Relaxed crystal structures

TeO3 (C2), relaxed in r2SCAN:
{"group": "C2", "cell": {"a": 4.816, "b": 8.499, "c": 5.097, "beta": 99.05}, "sites": [["Te", "2a", 0, 0, 0], ["Te", "2b", 0, 0.3171, 0.5], ["O", "4c", 0.1197, 0.1586, 0.2702], ["O", "4c", 0.1098, 0.8443, 0.2557], ["O", "4c", 0.611, 0.0111, 0.1123]]}

TeO3 (P41212), relaxed in r2SCAN:
{"group": "P4_12_12", "cell": {"a": 5.049, "c": 9.393}, "sites": [["Te", "4a", 0.1327, 0.1327, 0], ["O", "8b", 0.1372, 0.4368, 0.1119], ["O", "4a", 0.8849, 0.8849, 0]]}

TeO3 (P-1), relaxed in r2SCAN:
{"group": "P-1", "cell": {"a": 5.405, "b": 4.717, "c": 9.557, "alpha": 75.79, "beta": 83.23, "gamma": 88.63}, "sites": [["Te", "1a", 0, 0, 0], ["Te", "1e", 0.5, 0.5, 0], ["Te", "2i", 0.1312, 0.4566, 0.3207], ["O", "2i", 0.2579, 0.7857, 0.9162], ["O", "2i", 0.2338, 0.208, 0.0774], ["O", "2i", -0.0504, 0.7229, 0.1855], ["O", "2i", 0.4449, 0.5996, 0.1789], ["O", "2i", 0.2273, 0.7422, 0.4211], ["O", "2i", 0.7759, 0.4723, 0.4369]]}

TeO3 (Fddd), relaxed in r2SCAN:
{"group": "Fddd", "origin": 2, "cell": {"a": 5.875, "b": 8.523, "c": 17.931}, "sites": [["Te", "16g", 0.125, 0.125, 0.7084], ["O", "16e", 0.8372, 0.125, 0.125], ["O", "32h", 0.1234, 0.3519, 0.7203]]}

TeO3 (Pm-3m), no spin, relaxed in r2SCAN:
{"group": "Pm-3m", "cell": {"a": 3.765}, "sites": [["Te", "1a", 0, 0, 0], ["O", "3d", 0.5, 0, 0]]}

TeO3 (P6/mmm), no spin, relaxed in r2SCAN:
{"group": "P6/mmm", "cell": {"a": 7.22, "c": 3.773}, "sites": [["Te", "3f", 0.5, 0, 0], ["O", "3g", 0.5, 0, 0.5], ["O", "6l", 0.2019, 0.4038, 0]]}

TeO3 (C2/c), no spin, relaxed in r2SCAN:
{"group": "C2/c", "cell": {"a": 8.45, "b": 6.788, "c": 8.702, "beta": 117.66}, "sites": [["Te", "4a", 0, 0, 0], ["Te", "4e", 0, 0.4359, 0.25], ["O", "8f", 0.0674, 0.8598, 0.223], ["O", "8f", 0.0659, 0.2574, 0.1223], ["O", "8f", 0.7627, 0.0423, 0.9513]]}

TeO3 (C2/c), relaxed in r2SCAN:
{"group": "C2/c", "cell": {"a": 8.45, "b": 6.788, "c": 8.7, "beta": 117.66}, "sites": [["Te", "4a", 0, 0, 0], ["Te", "4e", 0, 0.4358, 0.25], ["O", "8f", 0.066, 0.2573, 0.1225], ["O", "8f", 0.0674, 0.1403, 0.723], ["O", "8f", 0.2373, 0.0423, 0.5486]]}

TeO3 (C2/c), relaxed in r2SCANh:
{"group": "C2/c", "cell": {"a": 8.434, "b": 6.754, "c": 8.654, "beta": 117.77}, "sites": [["Te", "4a", 0, 0, 0], ["Te", "4e", 0, 0.4367, 0.25], ["O", "8f", 0.0639, 0.2575, 0.1215], ["O", "8f", 0.0671, 0.1383, 0.7231], ["O", "8f", 0.2367, 0.0418, 0.5498]]}
